Relaxed structures: Ia-3 La2O3(110) on Fm-3m Na2O(110)

1 cell of La2O3(110) on 4 of Na2O(110), with [1-11] along [1-1-1]; the film is strained by −3.6% and −3.6% in the plane and +4.0% along its normal. The learned potential PET-MAD placed the film on the substrate, for up to three pairs of terminations. DFT then relaxed up to 6 Å on each side of the interface, with the rest of the substrate held and the rest of the film rigid, and the same atoms of each slab alone.

The interface (40 La, 80 Na and 100 O atoms), relaxed in r2SCAN+rVV10:
220
Lattice="7.723 5.461 0 -7.723 5.461 0 0 0 51.84" pbc="T T F"
Na 0.003 1.464 6.741
Na -3.86 3.99 6.744
Na 0.002 3.99 6.744
Na 3.864 3.99 6.744
Na -3.859 6.925 6.741
Na 0.003 6.925 6.741
Na 3.864 6.925 6.741
Na 0.002 9.451 6.744
O -1.929 2.729 6.896
O 1.933 2.729 6.896
O -1.929 8.19 6.896
O 1.933 8.19 6.896
O 0 -0.001 8.632
O -3.861 5.46 8.632
O 0 5.46 8.632
O 3.862 5.46 8.632
Na -5.792 4.098 8.716
Na -1.931 4.098 8.716
Na 1.931 4.098 8.716
Na 5.792 4.098 8.716
Na -5.791 6.821 8.717
Na -1.93 6.821 8.717
Na 1.932 6.821 8.717
Na 5.793 6.821 8.717
Na 0 1.367 10.627
O -1.929 2.73 10.645
O 1.932 2.73 10.645
Na -3.862 4.093 10.627
Na 0 4.093 10.627
Na 3.861 4.093 10.627
Na -3.861 6.829 10.627
Na 0 6.829 10.627
Na 3.862 6.829 10.627
O -1.929 8.191 10.645
O 1.932 8.191 10.645
Na 0 9.554 10.627
O 0 0 12.547
Na -1.931 1.365 12.547
Na 1.931 1.365 12.547
Na -5.792 4.096 12.547
Na -1.931 4.096 12.547
Na 1.931 4.096 12.547
Na 5.792 4.096 12.547
O -3.862 5.461 12.547
O 0 5.461 12.547
O 3.862 5.461 12.547
Na -1.931 6.826 12.547
Na 1.931 6.826 12.547
Na 0 1.365 14.477
O -1.931 2.731 14.477
O 1.931 2.731 14.477
Na -3.862 4.096 14.477
Na 0 4.096 14.477
Na 3.862 4.096 14.477
Na -3.862 6.826 14.477
Na 0 6.826 14.477
Na 3.861 6.826 14.477
O -1.931 8.191 14.477
O 1.931 8.191 14.477
Na 0 9.557 14.477
O 0 0 16.408
Na -1.931 1.365 16.408
Na 1.931 1.365 16.408
Na -5.792 4.096 16.408
Na -1.931 4.096 16.408
Na 1.931 4.096 16.408
Na 5.792 4.096 16.408
O -3.862 5.461 16.408
O 0 5.461 16.408
O 3.862 5.461 16.408
Na -1.931 6.826 16.408
Na 1.931 6.826 16.408
Na 0 1.365 18.339
O -1.931 2.731 18.339
O 1.931 2.731 18.339
Na -3.862 4.096 18.339
Na 0 4.096 18.339
Na 3.862 4.096 18.339
Na -3.862 6.826 18.339
Na 0 6.826 18.339
Na 3.861 6.826 18.339
O -1.931 8.191 18.339
O 1.931 8.191 18.339
Na 0 9.557 18.339
Na -5.808 4.117 20.23
Na -1.927 4.11 20.236
Na 1.94 4.109 20.226
Na 5.794 4.114 20.233
O 0.005 5.46 20.248
O -0.008 0.01 20.27
O -3.853 5.465 20.264
O 3.855 5.465 20.271
Na -5.782 6.83 20.299
Na -1.915 6.837 20.299
Na 1.924 6.839 20.292
Na 5.771 6.836 20.307
Na 0.042 4.039 22.089
Na -3.892 4.06 22.096
Na 3.872 4.079 22.109
Na -0.021 9.539 22.131
O -1.95 2.746 22.191
O 1.969 2.729 22.188
O -1.925 8.226 22.218
O 1.901 8.237 22.18
Na -0.006 1.377 22.266
Na -3.82 6.835 22.269
Na 0.021 6.816 22.276
Na 3.795 6.851 22.31
Na -1.925 4.307 23.818
Na -5.821 4.227 23.906
Na 2.021 4.236 23.914
Na 5.732 4.3 23.919
O 0.048 5.336 23.977
O -0.007 0.046 24.128
O -3.902 5.444 24.077
O 3.867 5.542 24.165
Na 1.969 1.54 24.386
Na -1.974 1.567 24.422
Na -1.87 7.087 24.578
Na 1.843 7 24.675
O 2.066 3.105 26.058
O -2.005 9.032 26.057
O 1.941 8.986 26.117
O -2.016 3.053 26.155
La 0.003 4.506 26.249
La -3.697 4.67 26.27
La -0.031 10.144 26.394
La 3.702 4.867 26.51
O -1.768 5.976 26.501
O 1.661 6.012 26.696
O 0.003 0.809 28.084
La -2.105 7.542 28.111
O -4.129 5.946 28.201
O 4.021 6.516 28.28
La 1.906 7.573 28.344
La 1.924 2.213 28.365
O -0.136 8.799 28.439
La -1.765 2.245 28.629
O 3.853 3.569 28.641
O 0.121 3.768 28.623
La 0.178 10.374 30.207
O 1.76 6.156 30.301
O -1.824 6.615 30.337
O 2.204 9.046 30.342
La 3.861 5.159 30.442
La -3.888 5.262 30.492
O -2.233 3.591 30.567
O 5.958 6.177 30.583
O -5.942 6.631 30.599
La -0.189 4.909 30.715
O 3.862 3.571 32.242
La 1.762 7.711 32.27
O -0.158 9.271 32.317
La -1.939 2.184 32.541
O 0.122 3.337 32.482
La -1.94 7.647 32.538
O 3.717 6.5 32.601
La 2.082 2.127 32.812
O -3.72 6.022 32.76
O -0.022 6.265 32.834
La 4.018 4.923 34.356
O -2.115 3.665 34.475
O 6.07 6.235 34.508
O 2.046 8.684 34.494
La -0.019 4.679 34.625
La -0.011 10.021 34.623
O -6.092 6.241 34.742
O 2.091 3.674 34.77
O -2.062 8.679 34.758
La -4.038 4.922 34.895
La -2.097 2.113 36.441
O 0.003 6.266 36.414
O 3.704 6.02 36.49
La 1.923 2.197 36.709
O -3.738 6.503 36.652
La 1.923 7.648 36.71
O -0.146 3.337 36.771
O 0.143 9.271 36.928
O -3.88 3.57 37.002
La -1.78 7.719 36.98
La 0.159 4.919 38.526
O -5.976 6.17 38.642
O 2.21 3.598 38.68
O 5.906 6.609 38.662
La -3.868 5.16 38.791
La 3.853 5.272 38.798
O -1.766 6.166 38.942
O 1.796 6.618 38.929
O -2.225 9.055 38.91
La -0.173 10.371 39.061
La 1.754 2.258 40.604
O -3.887 3.536 40.555
O -0.163 3.808 40.634
O 0.122 8.786 40.826
La -1.935 2.168 40.874
O -4.013 6.502 40.898
La -1.961 7.671 40.858
O 4.001 6 41.119
La 2.08 7.562 41.116
O -0.017 0.788 41.165
La -3.707 4.938 42.644
O 2.059 3.24 42.823
O -1.674 6.243 42.781
O -2.136 9.091 42.84
La 0.021 4.628 42.923
La -0.051 10.132 42.995
O -2.022 3.226 43.071
O 2.085 9.116 43.096
O 1.682 6.299 43.177
La 3.74 4.978 43.373
O -0.115 0.914 44.586
O -4.091 6.006 44.667
La -2.174 7.549 44.705
La 1.948 2.189 44.903
La 1.939 7.768 44.913
O 4.01 6.779 44.981
O -0.122 8.525 44.991
O 0.106 3.825 45.117
La -1.682 2.364 45.179
O 3.824 3.479 45.167

The strained slab of Ia-3 La2O3(110) alone (40 La and 60 O atoms), relaxed in r2SCAN+rVV10:
100
Lattice="7.723 5.461 0 -7.723 5.461 0 0 0 33.6" pbc="T T F"
La -3.643 4.887 7.268
O 1.981 3.175 7.397
O -1.715 6.117 7.414
O -2.071 9.36 7.379
La -0.027 4.496 7.484
O 2.055 9.306 7.589
La -0.027 10.165 7.566
O -2.184 3.285 7.688
La 3.58 4.853 7.759
O 1.556 6.061 7.838
La -2.087 7.594 9.149
O -0.031 0.815 9.209
O -4.005 5.982 9.271
La 1.954 7.667 9.44
La 1.91 2.178 9.518
O 3.983 6.458 9.467
O -0.126 8.862 9.498
O 0.101 3.804 9.729
La -1.816 2.253 9.814
O 3.81 3.571 9.768
O 1.747 6.19 11.449
O -1.805 6.667 11.437
La 0.164 10.369 11.355
O 2.206 9.086 11.485
La 3.835 5.168 11.596
La -3.867 5.296 11.603
O -2.238 3.62 11.739
O -5.952 6.612 11.745
O 5.947 6.161 11.761
La -0.188 4.945 11.853
O 3.862 3.577 13.383
La 1.762 7.718 13.411
O -0.158 9.278 13.457
O 0.121 3.344 13.623
La -1.94 2.191 13.682
O 3.716 6.506 13.742
La -1.941 7.654 13.679
O -3.721 6.029 13.901
La 2.082 2.133 13.953
O -0.023 6.272 13.975
La 4.017 4.929 15.497
O -2.116 3.672 15.616
O 6.069 6.242 15.649
O 2.045 8.691 15.634
La -0.02 4.686 15.765
La -0.012 10.028 15.763
O 2.091 3.681 15.911
O -6.092 6.247 15.883
O -2.063 8.685 15.899
La -4.039 4.928 16.035
La -2.098 2.119 17.582
O 3.703 6.026 17.631
O 0.002 6.273 17.555
O -3.739 6.51 17.793
La 1.923 2.204 17.85
O -0.147 3.343 17.912
La 1.922 7.655 17.851
O -3.881 3.576 18.143
La -1.781 7.725 18.121
O 0.143 9.277 18.069
La 0.159 4.925 19.666
O 2.209 3.604 19.82
O -5.977 6.177 19.783
O 5.905 6.616 19.803
La -3.869 5.167 19.932
La 3.853 5.279 19.939
O -1.766 6.172 20.083
O 1.795 6.624 20.07
O -2.225 9.062 20.051
La -0.174 10.378 20.202
La 1.754 2.265 21.745
O -3.887 3.542 21.696
O -0.163 3.815 21.775
La -1.936 2.175 22.015
O -4.014 6.508 22.038
La -1.961 7.677 21.999
O 0.121 8.793 21.966
O -0.018 0.795 22.306
O 4 6.006 22.26
La 2.079 7.568 22.257
La -3.708 4.945 23.784
O -1.675 6.249 23.922
O 2.058 3.246 23.964
O -2.136 9.098 23.98
La 0.02 4.634 24.064
La -0.052 10.138 24.136
O -2.023 3.233 24.212
O 2.084 9.123 24.237
O 1.682 6.305 24.318
La 3.74 4.984 24.514
O -0.116 0.921 25.727
O -4.092 6.013 25.808
La -2.175 7.556 25.846
La 1.947 2.195 26.044
O 4.009 6.786 26.121
La 1.938 7.774 26.054
O -0.123 8.532 26.132
La -1.683 2.371 26.32
O 3.823 3.485 26.308
O 0.105 3.832 26.258

The interface (40 La, 80 Na and 100 O atoms), relaxed in r2SCAN+rVV10:
220
Lattice="7.723 5.461 0 -7.723 5.461 0 0 0 51.84" pbc="T T F"
Na 0.003 1.464 6.703
Na -3.86 3.99 6.706
Na 0.002 3.99 6.706
Na 3.864 3.99 6.706
Na -3.859 6.925 6.703
Na 0.003 6.925 6.703
Na 3.864 6.925 6.703
Na 0.002 9.451 6.706
O -1.929 2.729 6.858
O 1.933 2.729 6.858
O -1.929 8.19 6.858
O 1.933 8.19 6.858
O 0 -0.001 8.594
O -3.861 5.46 8.594
O 0 5.46 8.594
O 3.862 5.46 8.594
Na -5.792 4.098 8.678
Na -1.931 4.098 8.678
Na 1.931 4.098 8.678
Na 5.792 4.098 8.678
Na -5.791 6.821 8.68
Na -1.93 6.821 8.68
Na 1.932 6.821 8.68
Na 5.793 6.821 8.68
Na 0 1.367 10.589
O -1.929 2.73 10.607
O 1.932 2.73 10.607
Na -3.862 4.093 10.59
Na 0 4.093 10.59
Na 3.861 4.093 10.59
Na -3.861 6.829 10.589
Na 0 6.829 10.589
Na 3.862 6.829 10.589
O -1.929 8.191 10.607
O 1.932 8.191 10.607
Na 0 9.554 10.59
O 0 0 12.509
Na -1.931 1.365 12.509
Na 1.931 1.365 12.509
Na -5.792 4.096 12.509
Na -1.931 4.096 12.509
Na 1.931 4.096 12.509
Na 5.792 4.096 12.509
O -3.862 5.461 12.509
O 0 5.461 12.509
O 3.862 5.461 12.509
Na -1.931 6.826 12.509
Na 1.931 6.826 12.509
Na 0 1.365 14.44
O -1.931 2.731 14.44
O 1.931 2.731 14.44
Na -3.862 4.096 14.44
Na 0 4.096 14.44
Na 3.862 4.096 14.44
Na -3.862 6.826 14.44
Na 0 6.826 14.44
Na 3.861 6.826 14.44
O -1.931 8.191 14.44
O 1.931 8.191 14.44
Na 0 9.557 14.44
O 0 0 16.37
Na -1.931 1.365 16.37
Na 1.931 1.365 16.37
Na -5.792 4.096 16.37
Na -1.931 4.096 16.37
Na 1.931 4.096 16.37
Na 5.792 4.096 16.37
O -3.862 5.461 16.37
O 0 5.461 16.37
O 3.862 5.461 16.37
Na -1.931 6.826 16.37
Na 1.931 6.826 16.37
Na 0 1.365 18.301
O -1.931 2.731 18.301
O 1.931 2.731 18.301
Na -3.862 4.096 18.301
Na 0 4.096 18.301
Na 3.862 4.096 18.301
Na -3.862 6.826 18.301
Na 0 6.826 18.301
Na 3.861 6.826 18.301
O -1.931 8.191 18.301
O 1.931 8.191 18.301
Na 0 9.557 18.301
O -0.004 0.003 20.232
O -3.854 5.446 20.225
O 0 5.445 20.217
O 3.86 5.464 20.214
Na -5.782 6.807 20.194
Na -1.939 6.81 20.191
Na 1.915 6.81 20.183
Na 5.803 6.809 20.211
Na 1.917 9.553 20.248
Na -1.915 4.079 20.272
Na 1.944 4.084 20.256
Na 5.779 4.089 20.258
Na 3.811 6.876 22.049
Na 0.075 1.389 22.103
Na -3.862 6.827 22.085
Na -0.038 6.846 22.056
O 1.9 8.188 22.118
O -1.909 2.679 22.204
O 1.96 2.681 22.173
Na -3.872 4.07 22.213
Na 0.064 4.07 22.233
Na 3.838 4.077 22.244
O -1.952 8.174 22.154
Na -0.023 9.537 22.235
Na 5.812 6.418 23.694
Na 1.837 6.702 23.825
O 3.792 5.545 23.944
Na -5.71 6.642 23.928
Na -1.974 6.676 23.867
O -0.023 5.467 23.985
O -3.861 5.37 24.08
O -7.66 5.459 24.071
Na -1.922 4.009 24.311
Na 1.934 9.37 24.342
Na 1.967 3.815 24.626
Na -1.915 9.304 24.597
O -1.921 7.462 25.991
O 1.844 7.762 25.989
O 2.035 1.785 26.112
La 3.681 6.184 26.217
La -0.035 6.015 26.314
La 0.042 0.628 26.44
O 5.68 5.08 26.487
La -3.693 6.007 26.504
O -1.794 4.419 26.555
O 1.995 4.805 26.725
La -1.773 8.794 28.09
O -0.164 2.113 28.264
O 0.303 10.142 28.252
La 1.947 3.114 28.367
O 3.988 7.165 28.353
La 1.924 8.454 28.37
O -4.172 4.683 28.498
O -0.132 7.123 28.515
O -3.699 7.546 28.491
La -2.104 3.394 28.669
La -0.17 0.552 30.229
O 1.94 4.711 30.171
O 5.64 4.441 30.25
O -1.804 4.955 30.432
O 1.79 1.781 30.532
La -3.873 6.094 30.468
La 3.861 6.095 30.506
La 0.165 6.165 30.746
O 2.067 7.732 30.691
O -1.917 1.996 30.805
La 2.093 3.365 32.295
O -4.042 4.616 32.411
O -3.579 7.504 32.449
O 0.117 10.516 32.431
La -1.934 3.606 32.56
La -1.936 9.179 32.567
O 0.168 4.611 32.711
O 3.73 5.063 32.698
O -0.291 7.501 32.679
La 1.761 8.817 32.83
O -1.927 2.016 34.35
O 1.776 2.256 34.425
La -4.027 6.157 34.378
La -0.006 0.632 34.646
La -0.005 6.091 34.649
O 2.056 7.244 34.59
O -2.072 4.945 34.709
O 5.937 4.468 34.868
O -5.811 4.711 34.942
La 4.016 6.033 34.92
La -1.771 3.369 36.464
O 0.281 4.681 36.616
O -3.743 7.13 36.602
O -0.181 7.572 36.583
La 1.923 3.006 36.73
La 1.915 8.586 36.733
O -0.128 1.663 36.866
O 3.565 4.686 36.85
O 4.025 7.581 36.878
La -2.104 8.828 37.002
O -5.787 4.712 38.522
La -0.163 6.02 38.549
O -2.085 4.465 38.598
O 5.919 4.949 38.76
La -3.866 6.094 38.818
La 3.857 6.104 38.817
O 1.788 7.243 38.879
O 2.077 2.256 39.036
La 0.154 0.703 39.088
O -1.946 7.476 39.11
La 2.091 8.851 40.63
O 3.692 4.606 40.727
O 0.142 5.036 40.735
O 4.151 7.524 40.747
La -1.943 3.722 40.892
La -1.922 9.061 40.887
O -0.286 2.06 40.997
La 1.765 3.346 41.122
O -4.002 5.109 41.054
O 0.167 10.092 41.052
La 3.738 6.16 42.67
O -1.901 7.482 42.711
O 1.815 7.716 42.742
La 0 6.089 42.938
La -0.036 0.644 43.043
O 2.035 1.856 42.987
O 5.654 4.892 43.022
O -1.804 4.436 43.204
O 1.941 4.723 43.279
La -3.734 6.042 43.325
La -1.669 8.751 44.722
O 0.347 9.992 44.664
O 4.096 7.163 44.783
O -0.132 2.31 44.898
La 1.944 3.184 44.933
La 1.933 8.419 44.974
O -4.084 4.576 45.06
O -0.066 7.051 45.064
O -3.753 7.824 45.095
La -2.163 3.326 45.217

The strained slab of Ia-3 La2O3(110) alone (40 La and 60 O atoms), relaxed in r2SCAN+rVV10:
100
Lattice="7.723 5.461 0 -7.723 5.461 0 0 0 33.6" pbc="T T F"
O -1.889 7.364 7.242
La 3.614 6.229 7.273
O 1.817 7.694 7.292
La -0.015 0.7 7.547
O 2.042 1.513 7.452
O 5.63 5.169 7.498
La -0.017 6.087 7.48
La -3.629 6.002 7.734
O -1.709 4.481 7.779
O 2.041 4.829 7.882
La -1.795 8.843 9.078
O -0.173 2.068 9.346
O 0.249 10.172 9.286
La 1.958 3.074 9.446
O 3.955 7.108 9.364
La 1.91 8.487 9.498
O -0.128 7.108 9.598
O -3.668 7.519 9.596
O -4.13 4.665 9.664
La -2.106 3.363 9.787
La -0.171 0.52 11.326
O 5.642 4.419 11.341
O 1.934 4.678 11.281
O -1.788 4.916 11.55
O 1.796 1.751 11.624
La 3.856 6.049 11.577
La -3.842 6.097 11.59
La 0.171 6.144 11.839
O 2.079 7.697 11.798
O -1.921 1.956 11.897
La 2.096 3.344 13.394
O -4.039 4.595 13.51
O -3.576 7.484 13.548
O 0.12 10.495 13.53
La -1.931 3.585 13.659
La -1.933 9.158 13.666
O 0.172 4.591 13.81
O 3.733 5.043 13.797
O -0.288 7.48 13.779
La 1.764 8.796 13.929
O -1.924 1.996 15.449
O 1.779 2.235 15.524
La -4.024 6.136 15.477
La -0.003 0.611 15.745
La -0.002 6.07 15.748
O 2.059 7.223 15.689
O -2.069 4.925 15.808
O 5.94 4.447 15.967
O -5.808 4.69 16.041
La 4.019 6.013 16.019
La -1.768 3.348 17.563
O 0.284 4.66 17.715
O -3.74 7.109 17.701
O -0.178 7.552 17.682
La 1.926 2.986 17.829
La 1.918 8.565 17.832
O 3.568 4.666 17.949
O -0.125 1.643 17.965
O 4.029 7.56 17.977
La -2.101 8.808 18.102
O -5.784 4.691 19.621
La -0.16 5.999 19.648
O -2.082 4.445 19.697
O 5.922 4.928 19.859
La -3.863 6.073 19.917
La 3.86 6.083 19.916
O 1.791 7.223 19.978
O 2.08 2.235 20.135
La 0.157 0.683 20.187
O -1.943 7.455 20.209
La 2.095 8.83 21.73
O 3.696 4.586 21.826
O 0.145 5.015 21.834
O 4.154 7.504 21.847
La -1.94 3.701 21.991
La -1.919 9.04 21.986
O -0.282 2.04 22.096
La 1.768 3.325 22.221
O -3.999 5.088 22.153
O 0.17 10.071 22.151
La 3.741 6.139 23.769
O -1.898 7.462 23.81
O 1.818 7.695 23.841
La 0.003 6.068 24.037
La -0.033 0.624 24.142
O 2.038 1.835 24.086
O 5.657 4.872 24.121
O -1.8 4.416 24.303
O 1.944 4.703 24.378
La -3.731 6.021 24.424
La -1.666 8.73 25.821
O 0.35 9.972 25.763
O 4.099 7.142 25.882
O -0.129 2.29 25.997
La 1.947 3.164 26.032
La 1.936 8.399 26.074
O -4.081 4.556 26.159
O -0.063 7.03 26.163
O -3.75 7.804 26.194
La -2.16 3.305 26.316
